Relaxed structures: I4/mmm Ba4As2O(001) on P-1 CaGe2O5(10-1)

3 cells of Ba4As2O(001) on 2 of CaGe2O5(10-1), with [1-10] along [111]; the film is strained by +2.6% and −3.8% in the plane and +0.5% along its normal. The learned potential PET-MAD placed the film on the substrate, for up to three pairs of terminations. DFT then relaxed up to 6 Å on each side of the interface, with the rest of the substrate held and the rest of the film rigid, and the same atoms of each slab alone.

The interface (18 As, 36 Ba, 16 Ca, 32 Ge and 89 O atoms), relaxed in r2SCAN+rVV10:
191
Lattice="2.1756 7.0681 0 -11.0514 0 0 0 0 57.6" pbc="T T F"
O -10.273 1.974 6.838
O -4.748 1.974 6.838
O -7.835 0.738 7.041
O -2.309 0.738 7.041
Ca -5.684 3.921 7.359
Ca -0.159 3.921 7.359
Ge -8.792 1.95 7.819
Ge -3.266 1.95 7.819
Ca -5.926 0.457 8.057
Ca -0.4 0.457 8.057
O -9.317 3.626 8.437
O -3.791 3.626 8.437
O -6.898 2.581 8.609
O -1.372 2.581 8.609
O -5.133 5.723 8.975
O 0.393 5.723 8.975
O -7.959 5.636 9.078
O -2.434 5.636 9.078
O -9.219 1.094 9.415
O -3.694 1.094 9.415
Ge -6.561 6.472 9.697
Ge -1.036 6.472 9.697
Ge -9.347 4.631 9.978
Ge -3.821 4.631 9.978
Ge -6.7 2.732 10.333
Ge -1.174 2.732 10.333
O -5.247 3.61 10.786
O 0.278 3.61 10.786
O -6.378 1.099 10.896
O -0.852 1.099 10.896
O -8.111 3.534 10.984
O -2.585 3.534 10.984
O -6.394 6.535 11.436
O -0.869 6.535 11.436
O -3.797 5.671 11.467
O 1.728 5.671 11.467
Ca -9.641 1.787 11.806
Ca -4.116 1.787 11.806
Ge -4.757 6.966 12.318
Ge 0.769 6.966 12.318
Ca -7.563 5.08 12.821
Ca -2.037 5.08 12.821
O -7.866 1.227 13.137
O -2.34 1.227 13.137
O -10.795 0.261 13.207
O -5.269 0.261 13.207
O -9.059 3.397 13.65
O -3.534 3.397 13.65
O -6.378 3.24 13.792
O -0.852 3.24 13.792
O -5.345 5.789 13.778
O 0.18 5.789 13.778
Ge -4.971 4.145 14.31
Ge 0.554 4.145 14.31
Ge -7.815 2.271 14.63
Ge -2.289 2.271 14.63
Ge -10.658 0.397 14.951
Ge -5.132 0.397 14.951
O -9.251 1.302 15.469
O -3.726 1.302 15.469
O -8.108 5.821 15.483
O -2.583 5.821 15.483
O -6.57 1.145 15.61
O -1.044 1.145 15.61
O -7.764 3.316 16.124
O -2.238 3.316 16.124
O -4.835 4.282 16.054
O 0.691 4.282 16.054
Ca -5.891 6.531 16.44
Ca -0.365 6.531 16.44
Ge -8.697 4.644 16.943
Ge -3.171 4.644 16.943
Ca -5.977 2.757 17.446
Ca -0.452 2.757 17.446
O -7.034 5.007 17.831
O -1.508 5.007 17.831
O -4.105 5.973 17.762
O 1.421 5.973 17.762
O -7.474 1.075 18.276
O -1.948 1.075 18.276
O -10.318 0.918 18.417
O -4.792 0.918 18.417
O -9.286 3.467 18.403
O -3.76 3.467 18.403
Ge -8.911 1.823 18.935
Ge -3.386 1.823 18.935
Ge -4.053 7.017 19.255
Ge 1.472 7.017 19.255
Ge -6.902 5.136 19.578
Ge -1.389 5.141 19.578
O -6.486 3.505 20.132
O -0.991 3.514 20.122
O -5.496 6.058 20.087
O 0.013 6.074 20.069
O -8.342 5.882 20.239
O -2.837 5.87 20.251
O -0.615 1.024 20.729
O -8.767 1.951 20.672
O -3.255 1.973 20.662
O -6.129 1.016 20.76
Ca -4.393 4.175 21.032
Ca 1.163 4.258 21.061
Ge -7.127 2.236 21.621
Ge -1.591 2.275 21.593
Ca -4.3 0.456 22.02
Ca -9.899 0.481 22.067
O -8.016 3.678 22.265
O -2.602 3.664 22.279
O 0.052 2.783 22.517
O -5.433 2.621 22.713
O -0.963 5.721 22.92
O -7.744 1.166 23.026
O -2.167 1.17 22.991
O -9.158 5.978 23.019
O -6.537 5.776 23.102
O -3.572 6.083 23.231
Ge -2.373 4.764 23.595
Ge -7.949 4.731 23.662
Ge 0.371 6.622 23.913
Ge -5.211 6.713 23.999
Ge 0.184 3.15 24.241
Ge -5.351 3.074 24.417
O -9.373 4.008 24.661
O -3.864 3.958 24.805
O -1.307 3.968 24.823
O -6.837 3.898 24.913
O 0.256 1.707 25.177
O -5.265 1.704 25.599
Ba -2.284 1.853 26.037
Ba -8.393 2.066 26.14
Ba -4.095 5.553 26.925
As -5.252 2.002 27.572
As -1.026 4.322 28.085
As -7.144 6.569 28.071
Ba 0.352 1.914 29.951
Ba -6.302 4.195 30.029
Ba -1.864 6.743 30.037
Ba 1.448 5.464 30.098
Ba -7.427 0.723 30.337
Ba -2.929 3.148 30.338
O -4.078 5.474 30.534
O -1.838 0.756 30.624
O -8.514 3.116 30.617
As -5.17 1.936 32.502
As -0.761 4.292 32.502
As -7.403 6.648 32.502
Ba -1.849 0.759 33.178
Ba -8.491 3.115 33.178
Ba -4.082 5.471 33.178
Ba -5.17 1.937 35.773
Ba -0.761 4.293 35.773
Ba -7.404 6.649 35.773
As -1.848 0.76 36.45
As -8.49 3.116 36.45
As -4.081 5.472 36.45
Ba -7.373 0.759 38.809
O -5.169 1.938 38.808
Ba 0.357 1.938 38.809
Ba -2.964 3.115 38.809
Ba -6.286 4.294 38.809
O -0.76 4.294 38.808
Ba 1.445 5.471 38.809
Ba -1.877 6.65 38.809
O -7.402 6.65 38.808
As -1.848 0.758 41.169
As -8.491 3.114 41.169
As -4.082 5.47 41.169
Ba -5.17 1.937 41.845
Ba -0.761 4.293 41.845
Ba -7.403 6.649 41.845
Ba -1.849 0.759 44.439
Ba -8.492 3.115 44.439
Ba -4.083 5.471 44.439
As -5.169 1.938 45.117
As -0.76 4.294 45.117
As -7.402 6.65 45.117
Ba 0.357 1.935 47.571
Ba -6.286 4.291 47.571
Ba -1.877 6.647 47.571
Ba -7.378 0.762 47.682
Ba -2.969 3.118 47.682
Ba 1.44 5.474 47.682
O -1.849 0.764 48.06
O -8.491 3.12 48.06
O -4.082 5.476 48.06
As -5.173 1.928 49.889
As -0.763 4.284 49.889
As -7.406 6.64 49.889
Ba -1.851 0.774 50.623
Ba -8.494 3.13 50.623
Ba -4.085 5.486 50.623

The strained slab of I4/mmm Ba4As2O(001) alone (18 As, 36 Ba and 9 O atoms), relaxed in r2SCAN+rVV10:
63
Lattice="2.1756 7.0681 0 -11.0514 0 0 0 0 38.4" pbc="T T F"
Ba -1.788 0.832 7.445
Ba -8.431 3.222 7.443
Ba -4.019 5.547 7.442
As -5.106 2.012 8.12
As -0.698 4.37 8.119
As -7.347 6.712 8.118
O -1.787 0.837 9.99
O -8.431 3.196 9.986
O -4.021 5.549 9.985
Ba -7.32 0.831 10.317
Ba -2.897 3.196 10.328
Ba 1.502 5.547 10.339
Ba 0.421 2.008 10.446
Ba -6.22 4.358 10.452
Ba -1.819 6.733 10.451
As -5.109 2.012 12.892
As -0.7 4.368 12.892
As -7.343 6.724 12.892
Ba -1.789 0.834 13.568
Ba -8.431 3.19 13.568
Ba -4.022 5.547 13.568
Ba -5.11 2.013 16.162
Ba -0.701 4.369 16.162
Ba -7.344 6.725 16.162
As -1.788 0.836 16.839
As -8.43 3.192 16.839
As -4.021 5.548 16.839
Ba -7.313 0.834 19.198
O -5.109 2.014 19.197
Ba 0.417 2.013 19.198
Ba -2.904 3.19 19.198
Ba -6.226 4.369 19.198
O -0.7 4.37 19.197
Ba 1.505 5.546 19.198
O -7.342 6.726 19.197
Ba -1.817 6.725 19.198
As -1.788 0.834 21.558
As -8.431 3.19 21.558
As -4.022 5.546 21.558
Ba -5.11 2.013 22.234
Ba -0.701 4.368 22.234
Ba -7.343 6.725 22.234
Ba -1.789 0.835 24.829
Ba -8.431 3.191 24.829
Ba -4.022 5.547 24.829
As -5.109 2.014 25.506
As -0.7 4.37 25.506
As -7.342 6.726 25.506
Ba 0.417 2.011 27.96
Ba -6.225 4.367 27.96
Ba -1.816 6.723 27.96
Ba -7.317 0.838 28.071
Ba -2.909 3.194 28.071
Ba 1.5 5.55 28.071
O -1.788 0.839 28.449
O -8.431 3.195 28.449
O -4.022 5.551 28.449
As -5.112 2.004 30.278
As -0.703 4.36 30.278
As -7.346 6.716 30.278
Ba -1.791 0.85 31.012
Ba -8.433 3.206 31.012
Ba -4.024 5.562 31.012

The interface (18 As, 36 Ba, 16 Ca, 32 Ge and 89 O atoms), relaxed in r2SCAN+rVV10:
191
Lattice="2.1756 7.0681 0 -11.0514 0 0 0 0 57.6" pbc="T T F"
O -4.756 5.581 6.799
O 0.77 5.581 6.799
O -7.644 5.849 6.916
O -2.118 5.849 6.916
O -8.141 1.127 6.962
O -2.615 1.127 6.962
Ge -6.106 6.488 7.442
Ge -0.58 6.488 7.442
O -5.486 3.049 7.649
O 0.04 3.049 7.649
Ge -6.961 2.234 7.769
Ge -1.435 2.234 7.769
Ge -8.945 5.036 7.795
Ge -3.419 5.036 7.795
O -8.248 3.445 8.327
O -2.722 3.445 8.327
O -6.331 1.014 8.924
O -0.805 1.014 8.924
O -6.326 6.501 9.21
O -0.8 6.501 9.21
O -3.844 5.49 9.445
O 1.682 5.49 9.445
Ca -9.797 1.926 9.462
Ca -4.272 1.926 9.462
Ge -4.787 6.972 10.218
Ge 0.738 6.972 10.218
Ca -7.537 5.141 10.737
Ca -2.011 5.141 10.737
O -7.961 1.228 10.987
O -2.435 1.228 10.987
O -10.793 0.244 11.057
O -5.267 0.244 11.057
O -9.054 3.438 11.46
O -3.528 3.438 11.46
O -6.37 3.247 11.592
O -0.844 3.247 11.592
O -5.361 5.8 11.66
O 0.165 5.8 11.66
Ge -4.971 4.145 12.142
Ge 0.554 4.145 12.142
Ge -7.815 2.271 12.462
Ge -2.289 2.271 12.462
Ge -10.658 0.397 12.783
Ge -5.132 0.397 12.783
O -9.251 1.302 13.301
O -3.726 1.302 13.301
O -8.108 5.821 13.314
O -2.583 5.821 13.314
O -6.57 1.145 13.442
O -1.044 1.145 13.442
O -4.835 4.282 13.886
O 0.691 4.282 13.886
O -7.764 3.316 13.956
O -2.238 3.316 13.956
Ca -5.891 6.531 14.272
Ca -0.365 6.531 14.272
Ge -8.697 4.644 14.775
Ge -3.171 4.644 14.775
Ca -5.977 2.757 15.278
Ca -0.452 2.757 15.278
O -4.105 5.973 15.594
O 1.421 5.973 15.594
O -7.034 5.007 15.663
O -1.508 5.007 15.663
O -7.474 1.075 16.107
O -1.948 1.075 16.107
O -10.318 0.918 16.249
O -4.792 0.918 16.249
O -9.286 3.467 16.235
O -3.76 3.467 16.235
Ge -8.911 1.823 16.767
Ge -3.386 1.823 16.767
Ge -4.053 7.017 17.087
Ge 1.472 7.017 17.087
Ge -6.897 5.143 17.408
Ge -1.371 5.143 17.408
O -6.523 3.499 17.939
O -0.997 3.499 17.939
O -5.49 6.048 17.926
O 0.035 6.048 17.926
O -8.334 5.891 18.067
O -2.809 5.891 18.067
O -8.775 1.96 18.511
O -3.249 1.96 18.511
O -6.178 0.993 18.581
O -0.652 0.993 18.581
Ca -4.305 4.209 18.897
Ca 1.22 4.209 18.897
Ge -7.13 2.299 19.396
Ge -1.605 2.312 19.406
Ca -9.934 0.418 19.927
Ca -4.425 0.398 19.898
O 0.039 2.722 20.293
O -5.499 2.783 20.262
O -2.579 3.541 20.34
O -8.079 3.587 20.252
O -9.258 5.72 20.729
O -2.186 1.006 20.828
O -7.708 1.06 20.761
O -3.729 5.745 20.771
O -6.614 5.63 20.937
O -1.103 5.57 20.913
Ge 0.344 6.421 21.376
Ge -5.18 6.535 21.388
Ge -8.019 4.592 21.753
Ge -2.505 4.669 21.842
Ge -5.375 2.874 21.995
Ge 0.184 2.859 22.029
O -4.974 1.156 22.245
O -10.538 1.16 22.428
O -9.44 3.63 22.609
O -3.948 3.664 22.653
O -1.281 3.449 22.796
O -6.782 3.513 22.799
Ca -2.715 1.669 23.1
O -4.925 6.571 23.101
O 0.526 6.583 23.096
O -8.013 5.596 23.271
O -2.397 5.743 23.379
Ge -10.897 0.075 23.825
Ge -5.444 0.248 23.778
Ca -8.457 2.166 24.307
Ca -6.064 5.348 24.569
O -4.007 0.833 24.758
O -6.526 1.252 24.754
O -9.453 0.215 24.897
O -0.966 0.841 24.993
Ca -0.476 6.274 25.187
Ba -1.68 2.922 26.323
Ba -5.613 1.43 26.99
As -9.393 3.24 27.118
Ba -8.217 6.828 27.2
As -4.787 4.996 27.435
As -2.57 0.401 27.965
Ba -7.185 3.783 29.822
Ba 0.633 4.944 29.787
Ba -3.762 2.794 30.023
O -5.97 1.529 30.143
O -8.19 6.25 30.071
Ba -2.582 6.209 30.052
Ba -8.056 0.124 30.166
Ba -0.492 1.489 30.337
O -1.539 3.878 30.485
As -2.633 0.332 32.388
As -9.276 2.688 32.388
As -4.867 5.044 32.388
Ba -5.955 1.51 33.064
Ba -1.546 3.866 33.064
Ba -8.188 6.222 33.064
Ba -2.634 0.332 35.658
Ba -9.277 2.688 35.658
Ba -4.868 5.044 35.658
As -5.954 1.511 36.336
As -1.545 3.867 36.336
As -8.188 6.223 36.336
Ba -8.159 0.333 38.695
O -2.633 0.333 38.694
Ba -0.428 1.51 38.695
O -9.275 2.689 38.694
Ba -3.75 2.689 38.695
Ba -7.071 3.866 38.695
O -4.866 5.045 38.694
Ba 0.659 5.045 38.695
Ba -2.662 6.222 38.695
As -5.955 1.51 41.054
As -1.546 3.866 41.054
As -8.188 6.222 41.054
Ba -2.634 0.332 41.731
Ba -9.276 2.688 41.731
Ba -4.867 5.044 41.731
Ba -5.955 1.51 44.325
Ba -1.546 3.866 44.325
Ba -8.189 6.222 44.325
As -2.633 0.333 45.002
As -9.275 2.689 45.002
As -4.866 5.045 45.002
Ba -8.158 0.331 47.456
Ba -3.749 2.687 47.456
Ba 0.66 5.043 47.456
Ba -0.432 1.513 47.567
Ba -7.075 3.869 47.567
Ba -2.666 6.225 47.567
O -5.955 1.515 47.945
O -1.546 3.871 47.945
O -8.188 6.227 47.945
As -2.636 0.323 49.775
As -9.279 2.679 49.775
As -4.87 5.036 49.775
Ba -5.957 1.525 50.509
Ba -1.548 3.881 50.509
Ba -8.191 6.237 50.509
